Relaxed surfaces of CuPSe (Pnma)

Miller indices refer to the conventional cell with roughly a = 11.4 Å, b = 3.7 Å, c = 5.5 Å. A slab's termination, or an adsorbate's site, needn't be the most stable one. Unless it was free, the lattice is the bulk crystal's, which may come from another functional.

A (111) slab (16 Cu, 16 P and 16 Se atoms), relaxed in r2SCAN with the first 17 atoms held:
48
Lattice="6.567 0 0 2.111 11.9221 0 0 0 26.1099" pbc="T T F"
P 5.589 9.975 11.147
Cu 5.584 1.978 11.353
Se 2.106 11.713 11.467
P 2.385 3.813 11.901
Se 3.279 1.708 11.978
Se 5.868 5.48 12.487
P 6.762 3.375 12.564
Se 2.584 7.397 12.998
Cu 3.563 5.21 13.112
P 5.668 9.135 13.318
Cu 6.846 7.321 13.674
Cu 2.3 11 13.755
P 3.478 9.186 14.11
Cu 3.473 1.189 14.316
Se 6.562 10.924 14.431
Se 1.168 0.919 14.941
P 6.841 3.024 14.865
Se 6.901 9.02 7.031
P 3.137 10.688 7.423
Cu 4.78 9.307 7.925
P 7.694 10.668 8.284
Se 2.061 0.585 8.373
Cu 4.377 0.557 8.395
Cu 1.083 2.649 8.852
Se 5.35 2.595 8.993
P 4.346 4.665 8.973
Se 1.413 6.281 9.315
P 2.33 4.234 9.653
Se 4.644 8.192 10.029
Cu 5.723 6.005 10.117
P 7.762 9.866 10.446
Cu 2.327 8.001 10.689
Cu 4.429 11.825 10.703
P 4.685 2.591 15.409
Se 3.709 4.668 15.465
Se 7.116 6.635 16.02
Cu 4.793 6.624 16.182
Cu 1.399 4.369 16.251
P 3.551 8.427 16.276
Cu 6.753 10.23 16.751
P 1.503 8.449 17.045
Cu 1.412 0.408 17.31
Se 4.46 10.078 17.517
P 4.792 2.153 17.652
Se 5.658 0.103 18
Cu 6.467 3.371 18.222
P 2.744 1.877 18.352
Se 2.028 4.015 18.607
